Relaxed point defects in Zr3WN6 (Iba2)

Each is one defect in a periodic cell, named by the atoms that it adds and removes. Nearby atoms may have rearranged, and its site needn't be the most stable one. Unless it was free, the lattice is the bulk crystal's, which may come from another functional.

One N vacancy (N47W8Zr24, charge +3), loosely relaxed in r2SCAN:
79
Lattice="-10.0288 0 0 0 10.0336 0 0 0 -10.0784" pbc="T T T"
Zr -7.442 2.251 -9.739
Zr -7.577 7.108 -9.652
Zr -2.568 2.894 -9.636
Zr -2.502 7.926 -9.646
Zr -0.036 4.965 -9.234
Zr -4.998 10.024 -9.202
N -8.63 3.49 -8.594
N -4.014 4 -8.561
N -0.96 9.118 -8.579
N -3.371 1.246 -8.505
N -6.173 5.895 -8.459
N -1.721 6.318 -8.466
N -6.733 8.73 -8.444
N -6.328 1.316 -8.08
N -8.835 6.328 -8.099
N -3.81 8.602 -8.124
N -1.325 3.691 -8.027
Zr -0.361 7.577 -7.254
Zr -4.647 2.545 -7.234
Zr -5.338 7.466 -7.244
W -2.524 0.116 -6.997
Zr -9.699 2.769 -7.013
W -7.393 5.118 -7.022
W -2.417 5.125 -7.037
W -7.313 9.864 -6.952
N -1.268 1.371 -6.39
N -6.275 3.712 -6.415
N -3.771 6.358 -6.305
N -8.708 8.676 -6.344
N -8.415 1.306 -6.045
N -1.156 5.806 -5.863
N -1.609 8.749 -5.88
N -3.833 0.752 -5.839
N -3.413 3.692 -5.839
N -8.857 4.262 -5.842
N -6.679 6.317 -5.818
N -6.066 9.161 -5.8
Zr -10.001 0.008 -5.1
Zr -4.938 4.97 -5.03
Zr -2.498 2.131 -4.584
Zr -7.536 2.905 -4.611
Zr -2.506 7.146 -4.59
Zr -7.526 7.949 -4.526
Zr -0.008 4.993 -4.164
Zr -4.969 10.013 -4.123
N -1.041 1 -3.526
N -1.67 3.751 -3.463
N -6.11 4.04 -3.514
N -3.915 5.985 -3.48
N -8.29 6.269 -3.457
N -3.346 8.767 -3.472
N -8.987 9.028 -3.527
N -6.779 1.261 -3.43
N -3.8 1.378 -3.008
N -8.805 3.621 -3.026
N -1.202 6.379 -3.024
N -6.227 8.682 -2.957
Zr -0.373 2.472 -2.189
Zr -5.413 2.583 -2.214
Zr -9.639 7.549 -2.209
Zr -4.59 7.474 -2.188
W -7.571 5.147 -2.051
W -2.602 0.014 -2
W -7.411 0.091 -1.975
W -2.449 4.96 -2
N -1.246 8.715 -1.365
N -3.767 3.702 -1.339
N -6.272 6.347 -1.293
N -8.765 1.346 -1.128
N -6.131 0.77 -0.84
N -1.678 1.295 -0.832
N -6.575 3.699 -0.767
N -1.188 4.213 -0.819
N -8.865 5.759 -0.844
N -3.35 6.333 -0.792
N -8.415 8.699 -0.803
N -3.847 9.275 -0.836
Zr -0.087 9.918 -0.181
Zr -4.98 5.011 -0.021

One N vacancy (N47W8Zr24, charge -3), loosely relaxed in r2SCAN:
79
Lattice="-10.0288 0 0 0 10.0336 0 0 0 -10.0784" pbc="T T T"
Zr -5.007 5.015 -10.053
Zr -0.019 0.069 -10.048
Zr -2.568 7.933 -9.681
Zr -7.464 2.148 -9.565
Zr -2.449 2.908 -9.628
Zr -7.569 7.181 -9.592
Zr -5.014 10.013 -9.294
Zr -10.024 4.982 -9.233
N -6.656 8.762 -8.553
N -8.9 0.937 -8.494
N -3.351 1.267 -8.547
N -8.341 3.786 -8.478
N -3.864 4.11 -8.486
N -6.182 5.937 -8.494
N -1.744 6.289 -8.489
N -1.155 9.173 -8.475
N -6.197 1.399 -8.062
N -1.154 3.608 -8.078
N -8.903 6.469 -8.134
N -3.838 8.628 -8.105
W -2.381 0.035 -7.178
Zr -9.604 2.531 -7.206
Zr -4.544 2.463 -7.199
Zr -5.453 7.561 -7.245
W -2.585 5.156 -7.105
Zr -0.434 7.461 -7.145
W -7.547 0.038 -7
W -7.433 4.916 -7.024
N -8.842 8.748 -6.471
N -1.194 1.324 -6.352
N -6.226 3.668 -6.373
N -3.801 6.365 -6.335
N -3.838 0.836 -5.888
N -6.185 9.207 -5.876
N -8.352 1.3 -5.8
N -3.417 3.716 -5.78
N -8.825 4.208 -5.843
N -1.199 5.739 -5.84
N -6.668 6.305 -5.833
N -1.772 8.721 -5.846
Zr -4.99 4.997 -4.992
Zr -0.065 9.917 -5.048
Zr -7.567 7.918 -4.697
Zr -2.559 2.091 -4.637
Zr -2.43 7.105 -4.556
Zr -7.544 2.907 -4.525
Zr -4.93 0.002 -4.258
Zr -9.994 5.054 -4.19
N -1.151 0.89 -3.453
N -6.677 1.229 -3.5
N -1.703 3.721 -3.464
N -6.112 4.037 -3.477
N -3.854 5.918 -3.457
N -8.281 6.282 -3.454
N -3.35 8.739 -3.491
N -8.856 9.199 -3.483
N -3.836 1.408 -3.061
N -8.854 3.587 -2.999
N -1.16 6.364 -2.969
N -6.206 8.591 -3.03
Zr -9.625 7.59 -2.263
Zr -5.464 2.463 -2.174
Zr -0.433 2.527 -2.183
Zr -4.534 7.505 -2.152
W -7.364 9.856 -2.165
W -2.532 4.854 -2.066
W -2.342 9.946 -2.12
W -7.527 5.141 -1.934
N -3.796 3.653 -1.283
N -6.247 6.382 -1.298
N -1.207 8.673 -1.253
N -6.324 0.877 -0.851
N -3.847 9.212 -0.851
N -1.641 1.295 -0.778
N -6.639 3.752 -0.765
N -1.194 4.269 -0.795
N -8.876 5.854 -0.844
N -3.406 6.31 -0.753
N -8.408 8.823 -0.824

One N vacancy (N47W8Zr24, charge +1), loosely relaxed in r2SCAN:
79
Lattice="-10.0288 0 0 0 10.0336 0 0 0 -10.0784" pbc="T T T"
Zr -5.023 5.016 -10.055
Zr -0.052 10.026 -10.029
Zr -2.468 2.9 -9.624
Zr -7.555 7.164 -9.601
Zr -2.554 7.921 -9.619
Zr -7.417 2.182 -9.499
Zr -0.005 5.037 -9.235
Zr -5.027 10.024 -9.228
N -8.96 1.069 -8.633
N -6.115 6.013 -8.552
N -3.305 1.249 -8.51
N -8.347 3.816 -8.483
N -3.922 4.037 -8.542
N -1.725 6.286 -8.49
N -6.719 8.794 -8.5
N -1.106 9.074 -8.529
N -1.19 3.636 -8.09
N -8.864 6.464 -8.114
N -3.852 8.634 -8.104
N -6.18 1.397 -8.039
Zr -9.624 2.519 -7.252
Zr -4.558 2.528 -7.233
Zr -5.428 7.495 -7.25
Zr -0.427 7.534 -7.243
W -2.492 0.098 -7.033
W -7.516 4.912 -6.993
W -2.494 5.107 -7.025
W -7.486 9.94 -6.989
N -1.243 1.342 -6.376
N -6.253 3.671 -6.368
N -3.773 6.344 -6.356
N -8.775 8.688 -6.369
N -3.829 0.764 -5.865
N -8.403 1.294 -5.865
N -1.163 5.771 -5.867
N -3.383 3.712 -5.825
N -8.843 4.236 -5.845
N -6.639 6.305 -5.844
N -1.623 8.738 -5.835
N -6.182 9.252 -5.849
Zr -5.012 4.996 -5.026
Zr -10.019 10.022 -5.04
Zr -2.53 2.104 -4.577
Zr -7.55 2.861 -4.555
Zr -2.467 7.126 -4.598
Zr -7.521 7.881 -4.622
Zr -4.964 0.001 -4.191
Zr -10.019 5.011 -4.163
N -1.102 0.95 -3.498
N -6.686 1.217 -3.481
N -6.123 4.032 -3.486
N -3.872 5.926 -3.477
N -8.317 6.251 -3.474
N -3.309 8.755 -3.461
N -8.918 9.051 -3.513
N -1.689 3.732 -3.447
N -1.157 6.433 -3.088
N -3.834 1.398 -3.037
N -8.847 3.561 -3.011
N -6.195 8.615 -3.015
Zr -0.439 2.516 -2.253
Zr -5.493 2.491 -2.188
Zr -9.626 7.542 -2.216
Zr -4.54 7.456 -2.21
W -7.363 9.868 -2.081
W -2.554 4.911 -1.983
W -7.501 5.132 -1.972
W -2.504 9.954 -1.99
N -3.785 3.667 -1.339
N -6.243 6.37 -1.346
N -1.267 8.682 -1.334
N -6.361 0.845 -0.82
N -1.565 1.293 -0.796
N -6.639 3.752 -0.773
N -1.19 4.249 -0.828
N -8.85 5.836 -0.839
N -3.381 6.318 -0.786
N -8.423 8.824 -0.817
N -3.854 9.3 -0.831

One N vacancy (N47W8Zr24, charge -1), loosely relaxed in r2SCAN:
79
Lattice="-10.0288 0 0 0 10.0336 0 0 0 -10.0784" pbc="T T T"
Zr -0.032 0.049 -10.044
Zr -5.012 5.023 -10.042
Zr -2.568 7.945 -9.667
Zr -2.434 2.921 -9.618
Zr -7.555 7.167 -9.59
Zr -7.454 2.164 -9.545
Zr -5.012 10.025 -9.271
Zr -9.988 4.965 -9.248
N -8.891 0.933 -8.51
N -3.288 1.258 -8.506
N -8.331 3.773 -8.466
N -3.887 4.069 -8.515
N -6.122 6.003 -8.534
N -1.745 6.275 -8.487
N -6.688 8.791 -8.526
N -1.117 9.102 -8.525
N -6.172 1.414 -8.063
N -1.164 3.615 -8.057
N -8.863 6.44 -8.103
N -3.835 8.648 -8.092
Zr -0.44 7.534 -7.257
Zr -9.596 2.488 -7.23
Zr -4.561 2.527 -7.227
Zr -5.431 7.534 -7.239
W -2.494 0.103 -7.075
W -2.504 5.136 -7.077
W -7.505 4.929 -6.987
W -7.533 9.979 -7.025
N -6.249 3.672 -6.36
N -3.786 6.348 -6.351
N -8.793 8.696 -6.388
N -1.231 1.335 -6.347
N -3.83 0.774 -5.888
N -1.168 5.78 -5.874
N -6.186 9.239 -5.873
N -8.382 1.288 -5.829
N -3.41 3.708 -5.798
N -8.842 4.231 -5.847
N -6.648 6.307 -5.842
N -1.618 8.729 -5.832
Zr -4.999 4.997 -5.013
Zr -0.011 9.98 -5.041
Zr -2.549 2.116 -4.598
Zr -2.475 7.121 -4.597
Zr -7.524 7.902 -4.631
Zr -7.558 2.874 -4.543
Zr -0.002 5.01 -4.173
Zr -4.965 10.024 -4.216
N -6.696 1.225 -3.486
N -6.15 4.06 -3.464
N -3.867 5.932 -3.468
N -8.308 6.252 -3.472
N -3.352 8.754 -3.497
N -8.937 9.048 -3.516
N -1.153 0.891 -3.443
N -1.698 3.728 -3.448
N -3.864 1.434 -3.091
N -1.141 6.436 -3.1
N -8.874 3.551 -3.034
N -6.211 8.61 -3.038
Zr -5.491 2.478 -2.188
Zr -0.423 2.523 -2.187
Zr -9.613 7.522 -2.209
Zr -4.535 7.511 -2.18
W -7.381 9.885 -2.094
W -2.375 9.979 -2.068
W -2.572 4.87 -2.017
W -7.472 5.135 -1.971
N -3.794 3.652 -1.319
N -6.238 6.378 -1.33
N -1.229 8.688 -1.317
N -6.341 0.866 -0.84
N -1.672 1.287 -0.771
N -6.631 3.756 -0.762
N -1.21 4.306 -0.785
N -8.841 5.844 -0.839
N -3.404 6.314 -0.764
N -8.422 8.83 -0.81
N -3.856 9.23 -0.841

One N vacancy (N47W8Zr24, charge +2, atomic moments summing to 0.6 μB), loosely relaxed in r2SCAN:
79
Lattice="-10.0288 0 0 0 10.0336 0 0 0 -10.0784" pbc="T T T"
Zr -5.017 5.019 -10.04
Zr -0.05 9.997 -10.003
Zr -2.473 2.898 -9.614
Zr -7.571 7.17 -9.613
Zr -2.563 7.916 -9.606
Zr -7.388 2.185 -9.479
Zr -0.001 5.056 -9.25
Zr -5.016 10.023 -9.242
N -8.986 1.137 -8.703
N -3.313 1.243 -8.512
N -8.329 3.839 -8.482
N -3.932 4.024 -8.542
N -6.13 6.006 -8.548
N -1.728 6.284 -8.481
N -6.731 8.794 -8.482
N -1.102 9.067 -8.525
N -1.192 3.65 -8.09
N -8.875 6.486 -8.137
N -3.854 8.627 -8.108
N -6.19 1.371 -8.005
Zr -9.627 2.537 -7.261
Zr -4.557 2.523 -7.229
Zr -5.422 7.474 -7.248
Zr -0.415 7.529 -7.231
W -2.481 0.09 -7.027
W -7.495 4.898 -7.005
W -2.482 5.11 -7.024
W -7.437 9.919 -6.981
N -1.24 1.345 -6.377
N -6.251 3.664 -6.355
N -3.768 6.34 -6.342
N -8.763 8.675 -6.329
N -3.825 0.756 -5.869
N -8.415 1.292 -5.882
N -1.161 5.778 -5.866
N -3.388 3.708 -5.826
N -8.838 4.248 -5.85
N -6.61 6.298 -5.832
N -1.621 8.748 -5.834
N -6.172 9.231 -5.832
Zr -10.01 0.006 -5.045
Zr -5.002 4.993 -5.013
Zr -2.541 2.113 -4.593
Zr -7.579 2.864 -4.574
Zr -2.469 7.129 -4.592
Zr -7.531 7.853 -4.648
Zr -4.924 0.012 -4.187
Zr -10.018 5.016 -4.168
N -1.128 0.93 -3.483
N -6.725 1.205 -3.473
N -1.712 3.743 -3.451
N -6.177 4.057 -3.461
N -3.876 5.931 -3.462
N -8.338 6.259 -3.49
N -3.327 8.758 -3.47
N -8.852 9.111 -3.478
N -3.871 1.439 -3.077
N -1.157 6.438 -3.081
N -8.886 3.517 -3.033
N -6.188 8.606 -2.999
Zr -0.498 2.543 -2.258
Zr -5.511 2.481 -2.176
Zr -9.604 7.515 -2.202
Zr -4.512 7.464 -2.188
W -7.348 9.84 -2.17
W -2.568 4.91 -1.979
W -7.446 5.119 -1.987
W -2.447 9.949 -1.984
N -6.229 6.37 -1.357
N -3.8 3.667 -1.339
N -1.258 8.67 -1.346
N -8.839 5.838 -0.857
N -6.38 0.851 -0.824
N -1.564 1.279 -0.791
N -6.655 3.762 -0.765
N -1.203 4.243 -0.83
N -3.384 6.314 -0.771
N -8.425 8.833 -0.818
N -3.836 9.303 -0.836

One Zr vacancy (N48W8Zr23, charge -4), loosely relaxed in r2SCAN:
79
Lattice="-10.0288 0 0 0 10.0336 0 0 0 -10.0784" pbc="T T T"
Zr -9.992 10.019 -10.053
Zr -7.509 7.137 -9.693
Zr -7.47 2.103 -9.632
Zr -2.431 2.925 -9.611
Zr -2.541 7.947 -9.598
Zr -9.95 5.021 -9.272
Zr -5.075 10.012 -9.243
N -6.64 8.771 -8.557
N -8.891 0.935 -8.502
N -3.256 1.25 -8.487
N -8.347 3.74 -8.52
N -3.847 4.086 -8.523
N -6.088 5.99 -8.517
N -1.737 6.262 -8.49
N -1.075 9.036 -8.525
N -6.174 1.416 -8.092
N -1.14 3.58 -8.095
N -8.847 6.413 -8.087
N -3.812 8.629 -8.063
Zr -5.466 7.53 -7.266
Zr -9.554 2.561 -7.173
Zr -4.581 2.56 -7.224
Zr -0.412 7.5 -7.223
W -2.518 0.115 -7.063
W -2.557 5.119 -7.075
W -7.613 0.021 -6.984
W -7.545 4.946 -6.999
N -6.146 3.798 -6.556
N -8.808 8.679 -6.353
N -1.218 1.326 -6.339
N -3.801 6.33 -6.343
N -3.833 0.748 -5.884
N -8.859 4.262 -5.902
N -1.193 5.756 -5.869
N -6.207 9.264 -5.88
N -8.419 1.234 -5.842
N -3.415 3.696 -5.802
N -6.658 6.328 -5.81
N -1.601 8.707 -5.806
Zr -5.095 4.97 -5.056
Zr -0.008 10.001 -5.034
Zr -2.54 2.101 -4.575
Zr -2.448 7.093 -4.581
Zr -7.477 7.944 -4.605
Zr -9.995 4.984 -4.175
Zr -5.044 10.025 -4.199
N -1.612 3.703 -3.519
N -3.859 5.911 -3.456
N -8.312 6.285 -3.489
N -3.304 8.768 -3.467
N -8.868 9.13 -3.456
N -1.176 0.867 -3.443
N -6.725 1.186 -3.444
N -6.184 4.243 -3.377
N -3.906 1.452 -3.108
N -1.124 6.422 -3.092
N -6.154 8.581 -3.106
N -8.915 3.781 -2.694
Zr -5.545 2.52 -2.272
Zr -0.486 2.496 -2.153
W -7.541 4.939 -2.225
Zr -4.625 7.488 -2.165
W -7.59 0.164 -2.118
Zr -9.546 7.489 -2.128
W -2.615 4.959 -1.99
W -2.446 9.887 -2.041
N -3.819 3.681 -1.382
N -8.825 1.361 -1.323
N -1.223 8.673 -1.339
N -6.184 6.41 -1.221
N -6.213 0.792 -0.837
N -1.65 1.279 -0.778
N -6.635 3.704 -0.758
N -1.211 4.211 -0.834
N -8.888 5.932 -0.812
N -3.295 6.298 -0.786
N -8.436 8.767 -0.751
N -3.835 9.215 -0.826
Zr -5.101 5.026 -0.006

One W vacancy (N48W7Zr24, charge -6), relaxed in r2SCAN:
79
Lattice="-10.0288 0 0 0 10.0336 0 0 0 -10.0784" pbc="T T T"
Zr -5.016 5.041 -10.069
Zr -7.486 2.119 -9.746
Zr -7.609 7.14 -9.653
Zr -2.533 2.92 -9.637
Zr -2.572 7.923 -9.642
Zr -5.084 0.073 -9.239
Zr -10.011 4.97 -9.219
N -6.696 8.776 -8.561
N -3.312 1.276 -8.491
N -8.308 3.747 -8.492
N -3.93 4.057 -8.509
N -6.112 5.958 -8.518
N -1.698 6.279 -8.512
N -1.175 9.132 -8.494
N -8.865 0.89 -8.432
N -1.169 3.583 -8.089
N -3.837 8.614 -8.101
N -8.853 6.373 -8.05
N -6.195 1.36 -7.931
Zr -5.455 7.543 -7.276
Zr -0.441 7.574 -7.282
Zr -9.554 2.447 -7.249
Zr -4.586 2.492 -7.172
W -2.464 0.087 -7.082
W -7.54 4.94 -7.054
W -7.535 9.988 -7.087
W -2.511 5.088 -7.013
N -8.816 8.706 -6.462
N -1.225 1.328 -6.408
N -6.217 3.704 -6.361
N -3.765 6.356 -6.374
N -3.811 0.773 -5.874
N -8.849 4.259 -5.887
N -1.157 5.769 -5.865
N -6.653 6.314 -5.858
N -6.195 9.212 -5.932
N -8.403 1.296 -5.798
N -3.355 3.72 -5.812
N -1.645 8.705 -5.85
Zr -5.049 5.069 -5.039
Zr -10.009 9.992 -5.035
Zr -7.486 2.898 -4.585
Zr -7.535 7.903 -4.622
Zr -2.494 2.064 -4.547
Zr -2.421 7.122 -4.547
Zr -9.99 5.003 -4.15
Zr -5.053 10.009 -4.239
N -6.389 1.426 -3.735
N -9.126 8.845 -3.641
N -1.009 1.008 -3.519
N -1.744 3.764 -3.461
N -6.177 4.231 -3.471
N -3.846 5.935 -3.498
N -8.344 6.241 -3.469
N -3.245 8.737 -3.463
N -6.058 8.407 -3.325
N -8.864 3.566 -3.113
N -3.743 1.348 -3.032
N -1.177 6.368 -2.997
Zr -4.578 7.518 -2.265
Zr -5.424 2.451 -2.182
Zr -0.363 2.483 -2.13
Zr -9.616 7.568 -2.142
W -2.501 4.915 -2.032
W -7.435 5.139 -2.024
W -2.585 9.973 -1.946
N -3.784 3.695 -1.336
N -6.262 6.427 -1.3
N -1.296 8.704 -1.316
N -9.003 1.622 -0.937
N -1.796 1.323 -0.83
N -6.629 3.8 -0.803
N -1.195 4.248 -0.801
N -8.831 5.699 -0.819
N -3.396 6.308 -0.777
N -3.904 9.205 -0.843
N -5.914 1.163 -0.666
N -8.737 8.546 -0.519
Zr -9.999 0.03 -0.016

One W vacancy (N48W7Zr24, charge -5, atomic moments summing to 0.7 μB), loosely relaxed in r2SCAN:
79
Lattice="-10.0288 0 0 0 10.0336 0 0 0 -10.0784" pbc="T T T"
Zr -5.006 5.046 -10.065
Zr -10.001 10.022 -10.075
Zr -7.45 2.143 -9.719
Zr -2.527 2.918 -9.633
Zr -7.607 7.133 -9.648
Zr -2.574 7.918 -9.64
Zr -5.08 0.07 -9.246
Zr -10.019 4.981 -9.222
N -6.702 8.781 -8.559
N -8.885 0.92 -8.456
N -3.316 1.274 -8.496
N -8.308 3.759 -8.487
N -3.926 4.059 -8.504
N -6.114 5.957 -8.516
N -1.698 6.278 -8.511
N -1.171 9.126 -8.498
N -1.174 3.593 -8.087
N -8.854 6.378 -8.05
N -3.84 8.613 -8.107
N -6.198 1.363 -7.94
Zr -5.449 7.536 -7.278
Zr -0.442 7.564 -7.274
Zr -9.567 2.475 -7.243
Zr -4.586 2.496 -7.174
W -2.471 0.087 -7.08
W -7.537 4.941 -7.052
W -7.516 9.984 -7.084
W -2.514 5.088 -7.012
N -8.817 8.715 -6.471
N -1.233 1.33 -6.412
N -6.22 3.703 -6.357
N -3.766 6.357 -6.372
N -3.815 0.772 -5.876
N -8.848 4.254 -5.882
N -1.156 5.766 -5.86
N -6.65 6.316 -5.858
N -1.649 8.706 -5.854
N -6.197 9.219 -5.936
N -8.409 1.296 -5.817
N -3.358 3.722 -5.81
Zr -5.045 5.073 -5.036
Zr -10.01 9.989 -5.045
Zr -2.499 2.064 -4.56
Zr -7.481 2.889 -4.585
Zr -2.424 7.119 -4.55
Zr -7.538 7.897 -4.628
Zr -9.992 4.994 -4.151
Zr -5.045 10.008 -4.234
N -6.39 1.421 -3.733
N -9.131 8.84 -3.649
N -1.016 1.006 -3.521
N -1.748 3.758 -3.458
N -6.178 4.224 -3.469
N -3.846 5.935 -3.493
N -8.351 6.227 -3.473
N -3.238 8.741 -3.461
N -6.058 8.407 -3.334
N -8.862 3.539 -3.086
N -3.741 1.348 -3.029
N -1.178 6.361 -2.999
Zr -4.581 7.521 -2.264
Zr -5.421 2.454 -2.184
Zr -0.408 2.487 -2.151
Zr -9.617 7.562 -2.15
W -2.503 4.918 -2.026
W -7.43 5.138 -2.02
W -2.58 9.967 -1.951
N -3.782 3.691 -1.328
N -6.258 6.424 -1.301
N -1.292 8.696 -1.322
N -8.995 1.644 -0.916
N -1.76 1.317 -0.819
N -6.628 3.803 -0.798
N -1.196 4.25 -0.804
N -8.829 5.711 -0.821
N -3.397 6.31 -0.778
N -3.897 9.21 -0.845
N -5.929 1.159 -0.669
N -8.72 8.555 -0.531

One interstitial N atom (N49W8Zr24, charge +1), loosely relaxed in r2SCAN:
81
Lattice="-10.0288 0 0 0 10.0336 0 0 0 -10.0784" pbc="T T T"
Zr -7.491 2.165 -9.668
Zr -7.551 7.182 -9.687
Zr -2.509 2.974 -9.64
Zr -2.483 7.981 -9.644
Zr 0 5.002 -9.205
Zr -5.018 10.022 -9.212
N -8.436 3.718 -8.564
N -3.964 4.077 -8.58
N -6.577 8.705 -8.609
N -8.836 0.849 -8.472
N -3.258 1.307 -8.506
N -6.197 5.828 -8.493
N -1.719 6.324 -8.507
N -1.07 9.11 -8.544
N -6.207 1.376 -8.1
N -8.838 6.397 -8.087
N -1.225 3.669 -8.048
N -3.773 8.694 -8.024
Zr -4.625 2.584 -7.264
Zr -0.411 7.58 -7.258
Zr -9.627 2.581 -7.178
W -7.423 5.112 -7.246
Zr -5.432 7.607 -7.185
W -7.641 0.094 -7.14
W -2.578 0.17 -7.116
W -2.466 5.12 -7.035
N -6.284 3.697 -6.434
N -8.786 8.736 -6.418
N -1.227 1.346 -6.325
N -3.784 6.385 -6.327
N -3.85 0.805 -5.911
N -3.351 3.703 -5.914
N -1.183 5.83 -5.882
N -6.786 6.33 -5.911
N -6.156 9.166 -5.879
N -8.31 1.295 -5.84
N -8.943 4.109 -5.841
N -1.58 8.72 -5.799
Zr -5.067 4.963 -5.176
Zr -0.008 9.998 -5.07
Zr -7.539 2.977 -4.663
Zr -2.489 7.274 -4.697
Zr -7.519 7.963 -4.659
Zr -2.505 2.142 -4.614
Zr -10.024 4.969 -4.231
Zr -5.038 10.009 -4.246
N -6.08 4.044 -3.568
N -6.774 1.31 -3.459
N -1.56 3.697 -3.495
N -3.739 5.36 -3.508
N -8.314 6.292 -3.461
N -4.562 6.306 -3.484
N -3.499 8.699 -3.49
N -8.991 9.053 -3.54
N -1.152 0.876 -3.438
N -3.815 1.374 -3.076
N -8.779 3.673 -2.962
N -1.287 6.389 -3.047
N -6.321 8.748 -3.009
Zr -0.379 2.504 -2.187
Zr -5.389 2.602 -2.237
Zr -9.642 7.609 -2.209
W -7.438 0.183 -2.061
W -7.647 5.129 -2.054
W -2.438 0.1 -2.032
Zr -4.779 7.826 -1.962
W -2.341 5.068 -1.918
N -1.25 8.74 -1.367
N -3.721 3.719 -1.339
N -6.272 6.406 -1.252
N -8.789 1.36 -1.25
N -6.169 0.795 -0.855
N -8.883 5.801 -0.85
N -3.328 6.371 -0.899
N -1.674 1.335 -0.809
N -6.591 3.72 -0.813
N -1.081 4.172 -0.811
N -8.469 8.716 -0.794
N -3.802 9.336 -0.777
Zr -5.004 4.996 -0.116
Zr -9.993 9.995 -0.038

One interstitial N atom (N49W8Zr24, charge +3), loosely relaxed in r2SCAN:
81
Lattice="-10.0288 0 0 0 10.0336 0 0 0 -10.0784" pbc="T T T"
Zr -5.008 5.012 -10.076
Zr -7.54 2.175 -9.663
Zr -2.494 7.856 -9.67
Zr -2.494 2.898 -9.637
Zr -7.535 7.129 -9.631
Zr -5.012 0.005 -9.176
Zr -0.003 5.014 -9.219
N -9.283 0.869 -8.541
N -3.342 1.276 -8.458
N -8.428 3.679 -8.494
N -3.895 4.097 -8.498
N -6.13 5.938 -8.501
N -1.609 6.351 -8.487
N -0.736 9.161 -8.541
N -6.695 8.756 -8.449
N -6.282 1.368 -8.066
N -1.232 3.655 -8.08
N -8.795 6.38 -8.079
N -3.746 8.66 -8.073
N -10.027 0.001 -7.858
Zr -4.654 2.581 -7.24
Zr -5.365 7.454 -7.245
Zr -9.662 2.648 -7.116
Zr -0.368 7.383 -7.123
W -7.473 5.011 -7.021
W -2.551 5.03 -7.022
W -2.683 0.145 -6.916
W -7.341 9.883 -6.914
N -6.259 3.697 -6.369
N -3.765 6.337 -6.359
N -1.384 1.426 -6.304
N -8.646 8.609 -6.307
N -8.385 1.287 -5.915
N -8.842 4.25 -5.861
N -1.178 5.783 -5.857
N -1.653 8.748 -5.921
N -3.945 0.845 -5.798
N -3.384 3.724 -5.831
N -6.639 6.309 -5.835
N -6.08 9.182 -5.796
Zr 0 10.031 -5.157
Zr -5.013 5.015 -5.005
Zr -7.536 2.88 -4.59
Zr -2.499 7.147 -4.586
Zr -2.507 2.127 -4.542
Zr -7.525 7.902 -4.537
Zr 0 5.014 -4.188
Zr -5.019 10.032 -4.098
N -1.019 1.029 -3.555
N -9.024 8.991 -3.556
N -1.726 3.78 -3.452
N -6.098 4.034 -3.488
N -3.928 6.007 -3.49
N -8.317 6.244 -3.455
N -6.698 1.261 -3.439
N -3.323 8.772 -3.439
N -8.822 3.629 -3.059
N -1.211 6.384 -3.034
N -6.221 8.672 -2.96
N -3.802 1.359 -2.949
Zr -0.383 2.494 -2.236
Zr -5.433 2.577 -2.17
Zr -9.643 7.537 -2.22
Zr -4.594 7.461 -2.167
W -7.371 0.051 -1.971
W -2.444 4.916 -2.021
W -7.566 5.117 -2.018
W -2.656 9.989 -1.982
N -8.729 1.375 -1.319
N -3.765 3.705 -1.305
N -6.263 6.325 -1.314
N -1.291 8.652 -1.317
N -8.364 8.712 -0.853
N -6.149 0.771 -0.798
N -1.645 1.317 -0.85
N -1.176 4.255 -0.824
N -8.846 5.773 -0.825
N -3.87 9.259 -0.799
N -6.63 3.672 -0.736
N -3.408 6.359 -0.73
Zr 0.001 10.032 -0.38

One interstitial N atom (N49W8Zr24, charge -1), loosely relaxed in r2SCAN:
81
Lattice="-10.0288 0 0 0 10.0336 0 0 0 -10.0784" pbc="T T T"
Zr -10.016 10.03 -10.059
Zr -2.537 2.91 -9.673
Zr -7.526 2.114 -9.612
Zr -7.569 7.141 -9.631
Zr -2.555 7.891 -9.589
Zr -0.045 4.997 -9.224
Zr -5.049 10.002 -9.184
N -8.428 3.716 -8.559
N -3.294 1.237 -8.497
N -3.964 4.017 -8.529
N -6.218 5.853 -8.483
N -1.683 6.277 -8.498
N -6.678 8.723 -8.523
N -1.128 9.097 -8.482
N -8.864 0.863 -8.445
N -6.196 1.373 -8.079
N -1.214 3.597 -8.098
N -8.871 6.402 -8.099
N -3.858 8.609 -8.066
Zr -4.6 2.494 -7.244
Zr -9.616 2.554 -7.217
Zr -5.483 7.55 -7.194
Zr -0.448 7.525 -7.233
W -2.486 0.112 -7.068
W -7.458 5.022 -7.147
W -2.509 5.048 -7.01
W -7.623 9.997 -7.027
N -3.817 6.269 -6.534
N -1.227 1.322 -6.369
N -6.273 3.677 -6.422
N -8.799 8.687 -6.373
N -3.83 0.757 -5.856
N -8.91 4.161 -5.868
N -6.834 6.313 -5.904
N -8.364 1.275 -5.806
N -3.372 3.681 -5.834
N -1.22 5.82 -5.839
N -1.622 8.722 -5.8
N -6.189 9.2 -5.841
Zr -5.089 4.953 -5.115
Zr -0.02 9.994 -5.011
Zr -2.53 2.082 -4.577
Zr -7.589 2.952 -4.614
Zr -2.598 7.178 -4.649
Zr -7.448 7.924 -4.523
Zr -10.014 5.026 -4.202
Zr -5.015 10.021 -4.174
N -4.723 6.771 -4.099
N -1.068 0.99 -3.491
N -1.712 3.76 -3.463
N -6.108 4.045 -3.534
N -3.856 5.827 -3.46
N -8.352 6.282 -3.463
N -8.946 9.039 -3.51
N -6.767 1.286 -3.437
N -3.245 8.822 -3.402
N -3.846 1.407 -3.063
N -8.835 3.65 -3.011
N -1.229 6.393 -2.984
N -6.253 8.766 -2.906
Zr -0.41 2.481 -2.17
Zr -5.412 2.576 -2.211
Zr -9.619 7.566 -2.199
W -2.443 4.988 -2.089
Zr -4.647 7.514 -2.139
W -7.439 0.13 -1.997
W -7.581 5.08 -1.964
W -2.529 9.924 -1.942
N -3.799 3.68 -1.288
N -6.28 6.363 -1.301
N -1.257 8.688 -1.276
N -8.8 1.363 -1.243
N -6.171 0.81 -0.814
N -1.612 1.31 -0.778
N -6.684 3.719 -0.816
N -1.203 4.255 -0.844
N -8.88 5.782 -0.83
N -8.445 8.72 -0.775
N -3.872 9.267 -0.804
N -3.424 6.333 -0.745
Zr -4.987 4.997 -0.023
